Relaxed structures from a DFT study of an adlayer of AlF on Ir(211)

They can include metastable forms and reference structures, such as a clean host or a free molecule. Learned potentials proposed many of the starting structures, and made any amorphous part.

A slab (Al18F18Ir72), relaxed in rev-vdW-DF2 with the first 36 atoms held:
108
Lattice="10.5678 0 0 -2.1136 10.3543 0 0 0 25" pbc="T T F"
Ir 9.511 0.863 6
Ir 7.397 2.589 6
Ir 5.284 4.314 6
Ir 3.17 6.04 6
Ir 1.057 7.766 6
Ir -1.057 9.492 6
Ir 3.523 0 6.788
Ir 1.409 1.726 6.788
Ir -0.705 3.451 6.788
Ir 7.75 5.177 6.788
Ir 5.636 6.903 6.788
Ir 3.523 8.629 6.788
Ir 5.988 0.863 7.575
Ir 3.875 2.589 7.575
Ir 1.761 4.314 7.575
Ir -0.352 6.04 7.575
Ir 8.102 7.766 7.575
Ir 5.988 9.492 7.575
Ir 0 0 8.363
Ir 8.454 1.726 8.363
Ir 6.341 3.451 8.363
Ir 4.227 5.177 8.363
Ir 2.114 6.903 8.363
Ir 0 8.629 8.363
Ir 2.466 0.863 9.151
Ir 0.352 2.589 9.151
Ir 8.806 4.314 9.151
Ir 6.693 6.04 9.151
Ir 4.579 7.766 9.151
Ir 2.466 9.492 9.151
Ir 7.045 0 9.938
Ir 4.932 1.726 9.938
Ir 2.818 3.451 9.938
Ir 0.705 5.177 9.938
Ir -1.409 6.903 9.938
Ir 7.045 8.629 9.938
Ir 9.504 0.853 10.642
Ir 7.388 2.581 10.645
Ir 5.277 4.3 10.646
Ir 3.164 6.029 10.643
Ir 1.049 7.755 10.643
Ir -1.062 9.484 10.639
Ir 3.521 0.003 11.501
Ir 1.414 1.734 11.5
Ir -0.706 3.461 11.499
Ir 7.75 5.183 11.502
Ir 5.637 6.908 11.495
Ir 3.524 8.634 11.493
Ir 5.986 0.859 12.321
Ir 3.87 2.582 12.319
Ir 1.754 4.312 12.319
Ir -0.362 6.031 12.33
Ir 8.101 7.764 12.315
Ir 5.988 9.489 12.318
Ir 0.013 0.006 12.963
Ir 8.465 1.738 12.963
Ir 6.343 3.465 12.985
Ir 4.231 5.178 12.972
Ir 2.116 6.903 12.968
Ir -0.002 8.63 12.978
Ir 6.661 6.026 13.939
Ir 4.532 7.724 13.943
Ir 2.417 0.816 13.978
Ir 0.312 2.562 13.952
Ir 8.742 4.272 14.015
Ir 2.42 9.438 13.951
Ir 7.106 8.69 14.844
Ir 7.094 0.029 14.862
Ir 4.978 1.749 14.914
Ir 0.76 5.222 14.897
Ir -1.395 6.908 14.93
Ir 2.895 3.515 14.974
Al 9.48 0.806 15.06
Al 7.364 2.496 15.066
Al 5.256 4.24 15.088
Al 3.149 5.991 15.083
Al 0.999 7.689 15.077
Al -1.102 9.407 15.104
Al 3.611 0.072 16.025
Al 1.454 1.868 16.024
Al 5.748 7.093 16.014
Al 3.625 8.768 16.04
Al -0.615 3.619 16.072
Al 7.725 5.249 16.12
F 6.073 4.427 16.783
F 9.532 0.834 16.994
Al 6.244 1.156 17.014
F 7.515 2.457 17.008
Al 3.949 2.641 17.031
Al 2.063 4.633 17.049
Al -0.114 6.32 17.037
F 1.061 7.732 17.033
F -1.06 9.454 17.037
Al 6.239 9.786 17.004
F 3.226 6.038 17.065
Al 8.314 8.006 17.056
F 2.71 1.143 17.441
F 0.493 2.78 17.381
F 8.942 4.525 17.407
F 6.96 6.522 17.43
F 4.768 8.011 17.363
F 2.627 9.686 17.376
F 7.218 0.198 18.232
F 5.165 2.01 18.24
F 7.246 8.913 18.247
F 3.092 3.691 18.267
F 0.911 5.38 18.256
F -1.192 7.12 18.277

A slab (Al18F18Ir72), relaxed in rev-vdW-DF2 with the first 36 atoms held:
108
Lattice="10.5678 0 0 -2.1136 10.3543 0 0 0 25" pbc="T T F"
Ir 9.511 0.863 6
Ir 7.397 2.589 6
Ir 5.284 4.314 6
Ir 3.17 6.04 6
Ir 1.057 7.766 6
Ir -1.057 9.492 6
Ir 3.523 0 6.788
Ir 1.409 1.726 6.788
Ir -0.705 3.451 6.788
Ir 7.75 5.177 6.788
Ir 5.636 6.903 6.788
Ir 3.523 8.629 6.788
Ir 5.988 0.863 7.575
Ir 3.875 2.589 7.575
Ir 1.761 4.314 7.575
Ir -0.352 6.04 7.575
Ir 8.102 7.766 7.575
Ir 5.988 9.492 7.575
Ir 0 0 8.363
Ir 8.454 1.726 8.363
Ir 6.341 3.451 8.363
Ir 4.227 5.177 8.363
Ir 2.114 6.903 8.363
Ir 0 8.629 8.363
Ir 2.466 0.863 9.151
Ir 0.352 2.589 9.151
Ir 8.806 4.314 9.151
Ir 6.693 6.04 9.151
Ir 4.579 7.766 9.151
Ir 2.466 9.492 9.151
Ir 7.045 0 9.938
Ir 4.932 1.726 9.938
Ir 2.818 3.451 9.938
Ir 0.705 5.177 9.938
Ir -1.409 6.903 9.938
Ir 7.045 8.629 9.938
Ir 9.504 0.853 10.647
Ir 7.391 2.573 10.647
Ir 5.281 4.305 10.639
Ir 3.164 6.03 10.643
Ir 1.051 7.76 10.642
Ir -1.062 9.477 10.645
Ir 3.524 0.009 11.506
Ir 1.406 1.735 11.496
Ir -0.706 3.457 11.497
Ir 7.746 5.18 11.495
Ir 5.638 6.911 11.493
Ir 3.518 8.636 11.501
Ir 5.978 0.853 12.327
Ir 3.871 2.59 12.314
Ir 1.755 4.306 12.325
Ir -0.353 6.038 12.315
Ir 8.101 7.761 12.316
Ir 5.983 9.489 12.318
Ir 0.012 0.006 12.965
Ir 8.451 1.734 12.986
Ir 6.339 3.447 12.98
Ir 4.237 5.178 12.962
Ir 2.116 6.91 12.972
Ir 0.011 8.641 12.979
Ir 2.434 0.865 13.941
Ir 8.769 4.294 13.928
Ir 6.635 5.999 13.947
Ir 4.534 7.733 13.938
Ir 0.283 2.552 13.986
Ir 2.393 9.448 14.031
Ir 7.105 0.023 14.946
Ir 2.89 3.508 14.851
Ir 0.723 5.163 14.908
Ir -1.349 6.938 14.868
Ir 7.12 8.666 14.931
Ir 4.977 1.744 14.992
Al 9.502 0.776 15.062
Al 7.358 2.494 15.092
Al 5.263 4.234 15.109
Al 3.124 5.962 15.053
Al 1.019 7.645 15.089
Al -1.078 9.413 15.065
Al 1.501 1.95 16.038
Al 7.837 5.302 15.985
Al 5.682 7.041 16.014
Al 3.598 8.712 16.041
Al 3.451 0.086 16.093
Al 9.841 3.525 16.11
F 8.259 2.662 16.78
F -0.268 9.601 16.771
F 9.754 0.702 17.035
Al 6.047 0.892 17.047
Al 2.009 4.611 17.02
F 3.2 6.003 16.991
Al -0.136 6.278 17.043
F 1.159 7.62 17.011
Al 8.183 7.842 17.004
Al 6.304 9.822 17.039
Al 4.127 2.849 17.076
F 5.331 4.277 17.066
F 2.729 1.344 17.439
F 0.504 2.827 17.394
F 9.071 4.8 17.434
F 6.937 6.337 17.414
F 4.711 7.931 17.376
F 2.68 9.765 17.471
F -1.167 7.268 18.22
F 7.306 0.287 18.251
F 5.226 1.958 18.285
F 3.042 3.734 18.257
F 0.915 5.388 18.265
F 7.271 8.834 18.256
